Relaxed surfaces of TiGaAl2 (I4/mmm)

Miller indices refer to the conventional cell with roughly a = 3.8 Å, c = 8.6 Å. A slab's termination, or an adsorbate's site, needn't be the most stable one. Unless it was free, the lattice is the bulk crystal's, which may come from another functional.

A (112) slab (14 Al, 7 Ga and 7 Ti atoms), relaxed in r2SCAN:
28
Lattice="5.1033 0 0 0 5.3634 0 0 0 28.3896" pbc="T T F"
Ga 0.174 2.682 7.224
Al 2.578 1.295 7.344
Al 2.578 4.068 7.344
Ti 5.093 0 7.452
Ga 3.662 0 9.649
Al 1.143 1.336 9.63
Ti 3.71 2.682 9.568
Al 1.143 4.027 9.63
Ti 2.287 0 11.927
Al 4.84 1.338 11.912
Ga 2.3 2.682 11.903
Al 4.84 4.025 11.912
Ga 0.876 0 14.195
Al 3.427 1.339 14.195
Ti 0.876 2.682 14.195
Al 3.427 4.025 14.195
Ti 4.568 0 16.462
Al 2.015 1.338 16.477
Ga 4.554 2.682 16.487
Al 2.015 4.025 16.477
Ga 3.193 0 18.741
Al 0.608 1.336 18.76
Ti 3.145 2.682 18.822
Al 0.608 4.027 18.76
Ti 1.762 0 20.938
Al 4.277 1.295 21.046
Al 4.277 4.068 21.046
Ga 1.578 2.682 21.165

A (101) slab (20 Al, 10 Ga and 10 Ti atoms), relaxed in r2SCAN:
40
Lattice="5.1033 0 0 -2.2849 7.042 0 0 0 32.0776" pbc="T T F"
Ga 1.771 5.416 7.513
Al 2.624 3.067 8.191
Al -1.116 6.544 8.222
Ti 3.655 0.538 9.089
Ti 0.009 4.127 9.1
Al 1.11 1.603 9.858
Al 2.563 5.094 10.025
Ga 3.707 2.601 10.787
Ga -0.035 6.143 10.828
Al 4.844 0.127 11.684
Al 1.135 3.609 11.693
Ti 2.297 1.132 12.54
Ti -1.408 4.637 12.559
Al -0.262 2.142 13.437
Al 1.153 5.67 13.428
Ga 2.29 3.168 14.301
Ga -1.398 6.687 14.299
Al 3.429 0.666 15.172
Al -0.263 4.193 15.167
Ti 0.876 1.692 16.039
Ti 2.285 5.213 16.039
Al 3.426 2.718 16.905
Al -0.27 6.233 16.911
Ga 4.565 0.216 17.777
Ga 0.864 3.739 17.778
Al 2.014 1.242 18.641
Al 3.417 4.756 18.65
Ti -0.546 2.252 19.537
Ti 0.874 5.789 19.518
Al 2.01 3.257 20.393
Al -1.668 6.817 20.385
Ga -0.498 4.283 21.249
Ga 3.147 0.783 21.291
Al 2.007 5.332 22.052
Al 0.641 1.781 22.219
Ti 3.199 2.846 22.989
Ti -0.543 6.299 22.977
Al 4.231 0.317 23.887
Al 0.582 3.882 23.856
Ga 2.799 5.01 24.565

A (001) slab (8 Al, 4 Ga and 4 Ti atoms), relaxed in r2SCAN with the first 8 atoms held:
16
Lattice="3.7925 0 0 0 3.7925 0 0 0 29.8965" pbc="T T F"
Al 1.896 0 11.692
Al 0 1.896 11.692
Ga 0 0 13.863
Ti 1.896 1.896 13.863
Al 1.896 0 16.034
Al 0 1.896 16.034
Ti 0 0 18.205
Ga 1.896 1.896 18.205
Al 1.896 0 7.494
Al 0 1.896 7.494
Ti 0 0 9.512
Ga 1.896 1.896 9.617
Al 1.896 0 20.392
Al 0 1.896 20.392
Ti 1.896 1.896 22.516
Ga 0 0 22.59

A (110) slab (24 Al, 12 Ga and 12 Ti atoms), relaxed in r2SCAN:
48
Lattice="5.3634 0 0 0 8.6837 0 0 0 30.7903" pbc="T T F"
Al 1.341 2.171 7.47
Al 4.023 2.171 7.47
Ga 2.682 0.03 8.597
Ga 0 4.312 8.597
Ti 0 0.084 8.768
Ti 2.682 4.257 8.768
Al 1.341 6.513 9.843
Al 4.023 6.513 9.843
Al 1.341 2.171 10.11
Al 4.023 2.171 10.11
Ti 0 4.344 11.406
Ga 2.682 4.373 11.378
Ga 0 8.653 11.378
Ti 2.682 8.682 11.406
Al 1.341 6.513 12.643
Al 4.023 6.513 12.643
Al 1.341 2.171 12.762
Al 4.023 2.171 12.762
Ti 2.682 4.344 14.043
Ti 0 8.681 14.043
Ga 0 4.354 14.065
Ga 2.682 8.672 14.065
Al 1.341 2.171 15.433
Al 4.023 2.171 15.433
Al 1.341 6.513 15.357
Al 4.023 6.513 15.357
Ga 0 0.012 16.725
Ti 2.682 0.002 16.747
Ti 0 4.34 16.747
Ga 2.682 4.33 16.725
Al 1.341 6.513 18.028
Al 4.023 6.513 18.028
Al 1.341 2.171 18.148
Al 4.023 2.171 18.148
Ti 0 0.002 19.384
Ga 2.682 0.031 19.412
Ga 0 4.311 19.412
Ti 2.682 4.34 19.384
Al 1.341 6.513 20.681
Al 4.023 6.513 20.681
Al 1.341 2.171 20.948
Al 4.023 2.171 20.948
Ti 0 4.426 22.022
Ti 2.682 8.599 22.022
Ga 2.682 4.372 22.193
Ga 0 8.654 22.193
Al 1.341 6.513 23.32
Al 4.023 6.513 23.32
